Relaxed structures: Pnma Co2Si(100) on I41/amd YSi2(001)

5 cells of Co2Si(100) on 8 of YSi2(001), with [011] along [010]; the film is strained by +1.3% and −3.4% in the plane and +1.2% along its normal. The learned potential PET-MAD placed the film on the substrate, for up to three pairs of terminations. DFT then relaxed up to 6 Å on each side of the interface, with the rest of the substrate held and the rest of the film rigid, and the same atoms of each slab alone.

The interface (100 Co, 114 Si and 32 Y atoms), relaxed in r2SCAN+rVV10:
246
Lattice="7.9054 0 0 0 15.8109 0 0 0 40.32" pbc="T T F"
Si 1.979 3.947 7.397
Si 5.932 3.947 7.397
Si 1.979 7.899 7.397
Si 5.932 7.899 7.397
Si 1.979 11.852 7.397
Si 5.932 11.852 7.397
Si 1.979 15.805 7.397
Si 5.932 15.805 7.397
Y 0.004 1.974 8.493
Y 3.957 1.974 8.493
Y 0.004 5.926 8.493
Y 3.957 5.926 8.493
Y 0.004 9.879 8.493
Y 3.957 9.879 8.493
Y 0.004 13.832 8.493
Y 3.957 13.832 8.493
Si 1.98 3.949 9.684
Si 5.932 3.949 9.684
Si 1.98 7.902 9.684
Si 5.932 7.902 9.684
Si 1.98 11.854 9.684
Si 5.932 11.854 9.684
Si 1.98 15.807 9.684
Si 5.932 15.807 9.684
Si 1.98 1.973 10.934
Si 5.933 1.973 10.934
Si 1.98 5.926 10.934
Si 5.933 5.926 10.934
Si 1.98 9.879 10.934
Si 5.933 9.879 10.934
Si 1.98 13.831 10.934
Si 5.933 13.831 10.934
Y 0 -0.001 12.125
Y 3.953 -0.001 12.125
Y 0 3.952 12.125
Y 3.953 3.952 12.125
Y 0 7.904 12.125
Y 3.953 7.904 12.125
Y 0 11.857 12.125
Y 3.953 11.857 12.125
Si 1.976 1.976 13.242
Si 5.929 1.976 13.242
Si 1.976 5.929 13.242
Si 5.929 5.929 13.242
Si 1.976 9.882 13.242
Si 5.929 9.882 13.242
Si 1.976 13.835 13.242
Si 5.929 13.835 13.242
Si 0 1.976 14.494
Si 3.953 1.976 14.494
Si 0 5.929 14.494
Si 3.953 5.929 14.494
Si 0 9.882 14.494
Si 3.953 9.882 14.494
Si 0 13.835 14.494
Si 3.953 13.835 14.494
Y 2.005 3.971 15.591
Y 5.955 3.963 15.611
Y 1.959 15.792 15.618
Y 5.913 15.803 15.627
Y 1.981 7.937 15.7
Y 5.94 7.922 15.681
Y 5.903 11.837 15.717
Y 1.938 11.823 15.754
Si 0.094 1.993 16.793
Si 3.901 1.972 16.766
Si 0.082 5.952 16.829
Si 3.938 6.05 16.832
Si 3.958 9.878 16.927
Si 7.857 9.867 16.923
Si 3.892 13.749 16.864
Si 7.866 13.768 16.864
Si 3.959 3.968 17.981
Si 3.901 15.798 18.021
Si 7.89 0.014 18.062
Si 0.117 3.949 18.104
Si 0.009 7.918 18.234
Si 3.931 11.804 18.339
Si 7.81 11.784 18.302
Si 3.992 7.988 18.375
Y 5.938 1.995 18.74
Y 5.954 5.827 18.876
Y 2.05 1.954 19.086
Y 2.111 5.853 19.124
Y 1.855 13.906 19.119
Y 5.862 13.931 19.073
Y 1.896 9.915 19.612
Y 5.946 9.833 19.951
Si 7.902 7.165 20.593
Si 4.785 0.445 20.688
Si 6.626 3.675 20.822
Si 3.807 12.835 20.827
Si 1.11 0.301 21.249
Si 2.761 3.67 21.213
Si 4.323 6.768 21.168
Si 7.678 13.097 21.155
Co 4.834 2.493 21.637
Co 6.478 5.733 21.674
Co 1.808 12.08 21.69
Co 3.234 15.077 21.691
Co 0.165 8.887 21.837
Si 2.113 7.805 21.901
Si 6.853 1.455 21.981
Si 0.607 4.744 22.007
Si 3.816 10.822 21.978
Co 5.75 12.065 22.084
Si 5.335 14.244 22.067
Co 0.977 2.467 22.219
Si 7.835 10.954 22.215
Co 2.635 5.647 22.365
Co 4.122 8.713 22.372
Co 7.35 15.101 22.416
Si 3.078 1.397 22.467
Si 4.725 4.577 22.506
Si 6.257 7.847 22.477
Si 1.555 14.031 22.649
Co 5.078 0.43 23.126
Co 6.696 3.581 23.114
Co 0.376 6.739 23.138
Co 1.993 9.926 23.078
Co 3.606 13.042 23.166
Co 3.151 3.36 23.516
Co 4.769 6.541 23.529
Co 6.294 9.822 23.455
Co 7.866 12.812 23.509
Co 1.569 0.227 23.554
Co 2.542 7.633 24.146
Co 7.274 1.31 24.183
Co 0.969 4.476 24.186
Co 4.12 10.784 24.19
Co 5.725 13.986 24.231
Si 5.226 2.346 24.349
Si 6.814 5.511 24.343
Si 0.479 8.695 24.288
Si 2.053 11.823 24.3
Si 3.646 14.98 24.352
Si 1.26 2.345 24.691
Si 2.857 5.511 24.729
Si 4.439 8.663 24.712
Si 6.001 11.843 24.665
Si 7.61 14.989 24.759
Co 3.326 1.314 24.939
Co 4.916 4.474 24.935
Co 6.502 7.669 24.914
Co 0.16 10.805 24.922
Co 1.757 13.945 24.962
Co 2.344 9.706 25.533
Co 5.508 0.241 25.571
Co 7.105 3.385 25.558
Co 0.781 6.555 25.556
Co 3.948 12.857 25.573
Co 2.719 3.591 25.945
Co 5.885 9.93 25.938
Co 1.145 0.443 25.959
Co 4.313 6.759 25.95
Co 7.465 13.064 25.953
Co 4.925 2.496 26.602
Co 6.508 5.656 26.592
Co 0.183 8.817 26.575
Co 1.767 11.975 26.58
Co 3.343 15.139 26.602
Si 6.999 1.463 26.739
Si 0.675 4.626 26.735
Si 2.259 7.787 26.726
Si 3.833 10.938 26.737
Si 5.419 14.11 26.737
Si 3.044 1.456 27.215
Si 4.625 4.618 27.215
Si 6.206 7.78 27.215
Si 7.787 10.942 27.215
Si 1.463 14.105 27.215
Co 0.964 2.502 27.354
Co 2.545 5.664 27.354
Co 4.126 8.826 27.354
Co 5.707 11.989 27.354
Co 7.289 15.151 27.354
Co 5.115 0.423 27.981
Co 6.696 3.585 27.981
Co 0.371 6.748 27.981
Co 1.952 9.91 27.981
Co 3.534 13.072 27.981
Co 1.552 0.227 28.366
Co 3.133 3.389 28.366
Co 4.714 6.551 28.366
Co 6.295 9.713 28.366
Co 7.876 12.875 28.366
Co 7.262 1.325 29
Co 0.938 4.488 29
Co 2.519 7.65 29
Co 4.1 10.812 29
Co 5.681 13.974 29
Si 5.205 2.355 29.166
Si 6.786 5.517 29.166
Si 0.461 8.679 29.166
Si 2.042 11.841 29.166
Si 3.623 15.003 29.166
Si 1.24 2.36 29.593
Si 2.821 5.522 29.593
Si 4.402 8.684 29.593
Si 5.984 11.846 29.593
Si 7.565 15.009 29.593
Co 3.325 1.317 29.793
Co 4.906 4.479 29.793
Co 6.487 7.642 29.793
Co 0.163 10.804 29.793
Co 1.744 13.966 29.793
Co 5.499 0.231 30.425
Co 7.08 3.393 30.425
Co 0.756 6.555 30.425
Co 2.337 9.717 30.425
Co 3.918 12.88 30.425
Co 1.184 0.412 30.733
Co 2.765 3.574 30.733
Co 4.347 6.737 30.733
Co 5.928 9.899 30.733
Co 7.509 13.061 30.733
Co 4.883 2.518 31.424
Co 6.464 5.68 31.424
Co 0.139 8.842 31.424
Co 1.72 12.004 31.424
Co 3.302 15.166 31.424
Si 6.911 1.503 31.943
Co 0.975 2.495 31.929
Si 0.587 4.665 31.943
Co 2.556 5.657 31.929
Si 2.168 7.828 31.943
Co 4.137 8.819 31.929
Si 3.749 10.99 31.943
Co 5.718 11.982 31.929
Si 5.33 14.152 31.943
Co 7.299 15.144 31.929
Si 3.063 1.452 32.172
Si 4.644 4.614 32.172
Si 6.225 7.777 32.172
Si 7.807 10.939 32.172
Si 1.482 14.101 32.172
Co 5.092 0.436 32.745
Co 6.673 3.599 32.745
Co 0.349 6.761 32.745
Co 1.93 9.923 32.745
Co 3.511 13.085 32.745
Co 1.23 0.394 33.006
Co 2.811 3.556 33.006
Co 4.392 6.718 33.006
Co 5.973 9.88 33.006
Co 7.554 13.043 33.006

The strained slab of Pnma Co2Si(100) alone (100 Co and 50 Si atoms), relaxed in r2SCAN+rVV10:
150
Lattice="7.9054 0 0 0 15.8109 0 0 0 25.6" pbc="T T F"
Co 4.938 2.495 7.239
Co 6.519 5.657 7.239
Co 0.194 8.82 7.239
Co 1.775 11.982 7.239
Co 3.356 15.144 7.239
Si 6.931 1.501 7.332
Si 0.606 4.663 7.332
Si 2.187 7.825 7.332
Si 3.768 10.987 7.332
Si 5.349 14.15 7.332
Si 3.083 1.445 7.829
Si 4.664 4.607 7.829
Si 6.246 7.769 7.829
Si 7.826 10.932 7.829
Si 1.502 14.094 7.829
Co 0.973 2.504 7.976
Co 2.554 5.666 7.976
Co 4.135 8.828 7.976
Co 5.716 11.99 7.976
Co 7.297 15.152 7.976
Co 5.195 0.39 8.483
Co 6.776 3.553 8.483
Co 0.452 6.715 8.483
Co 2.033 9.877 8.483
Co 3.614 13.039 8.482
Co 1.512 0.254 8.876
Co 3.093 3.416 8.876
Co 4.674 6.579 8.876
Co 6.255 9.741 8.876
Co 7.836 12.903 8.876
Co 7.268 1.331 9.578
Si 5.165 2.383 9.607
Co 0.943 4.493 9.578
Si 6.746 5.545 9.607
Co 2.525 7.655 9.578
Si 0.422 8.707 9.607
Co 4.106 10.817 9.578
Si 2.003 11.869 9.607
Co 5.686 13.979 9.578
Si 3.584 15.031 9.607
Si 1.246 2.365 10.205
Si 2.827 5.527 10.205
Si 4.408 8.689 10.205
Si 5.989 11.851 10.205
Si 7.57 15.013 10.205
Co 3.32 1.329 10.293
Co 4.902 4.491 10.293
Co 6.483 7.653 10.293
Co 0.158 10.816 10.293
Co 1.739 13.978 10.293
Co 5.492 0.242 10.908
Co 7.073 3.404 10.908
Co 0.749 6.566 10.908
Co 2.33 9.728 10.908
Co 3.911 12.89 10.908
Co 1.17 0.426 11.332
Co 2.751 3.588 11.332
Co 4.332 6.75 11.332
Co 5.913 9.912 11.332
Co 7.494 13.075 11.332
Co 4.931 2.496 11.923
Co 6.512 5.658 11.923
Co 0.187 8.82 11.924
Co 1.769 11.982 11.924
Co 3.35 15.145 11.923
Si 6.994 1.468 12.093
Si 0.67 4.63 12.093
Si 2.251 7.793 12.093
Si 3.832 10.955 12.093
Si 5.413 14.117 12.093
Si 3.047 1.46 12.576
Si 4.628 4.622 12.576
Si 6.21 7.784 12.576
Si 7.791 10.946 12.576
Si 1.466 14.108 12.576
Co 0.968 2.506 12.715
Co 2.549 5.668 12.715
Co 4.13 8.83 12.715
Co 5.711 11.992 12.715
Co 7.292 15.155 12.715
Co 5.118 0.427 13.342
Co 6.699 3.589 13.342
Co 0.375 6.751 13.342
Co 1.956 9.914 13.342
Co 3.537 13.076 13.342
Co 1.556 0.231 13.728
Co 3.137 3.393 13.728
Co 4.718 6.555 13.728
Co 6.299 9.717 13.728
Co 7.88 12.879 13.728
Co 7.266 1.329 14.361
Co 0.941 4.491 14.361
Co 2.522 7.654 14.361
Co 4.104 10.816 14.361
Co 5.685 13.978 14.361
Si 5.208 2.358 14.527
Si 6.789 5.521 14.527
Si 0.465 8.683 14.527
Si 2.046 11.845 14.527
Si 3.627 15.007 14.527
Si 1.244 2.364 14.954
Si 2.825 5.526 14.954
Si 4.406 8.688 14.954
Si 5.987 11.85 14.954
Si 7.568 15.013 14.954
Co 3.328 1.321 15.154
Co 4.909 4.483 15.154
Co 6.491 7.645 15.154
Co 0.166 10.808 15.154
Co 1.747 13.97 15.154
Co 5.503 0.235 15.786
Co 7.084 3.397 15.786
Co 0.76 6.559 15.786
Co 2.341 9.721 15.786
Co 3.922 12.883 15.786
Co 1.188 0.416 16.094
Co 2.769 3.578 16.094
Co 4.35 6.741 16.094
Co 5.931 9.903 16.094
Co 7.513 13.065 16.094
Co 4.886 2.521 16.785
Co 6.468 5.684 16.785
Co 0.143 8.846 16.785
Co 1.724 12.008 16.785
Co 3.305 15.17 16.785
Si 6.915 1.507 17.304
Co 0.979 2.499 17.29
Si 0.591 4.669 17.304
Co 2.56 5.661 17.29
Si 2.172 7.831 17.304
Co 4.141 8.823 17.29
Si 3.753 10.994 17.304
Co 5.722 11.986 17.29
Si 5.334 14.156 17.304
Co 7.303 15.148 17.29
Si 3.067 1.456 17.533
Si 4.648 4.618 17.533
Si 6.229 7.78 17.533
Si 7.81 10.943 17.533
Si 1.486 14.105 17.533
Co 5.096 0.44 18.107
Co 6.677 3.602 18.107
Co 0.352 6.764 18.107
Co 1.933 9.927 18.107
Co 3.515 13.089 18.107
Co 1.233 0.398 18.367
Co 2.814 3.56 18.367
Co 4.396 6.722 18.367
Co 5.977 9.884 18.367
Co 7.558 13.047 18.367
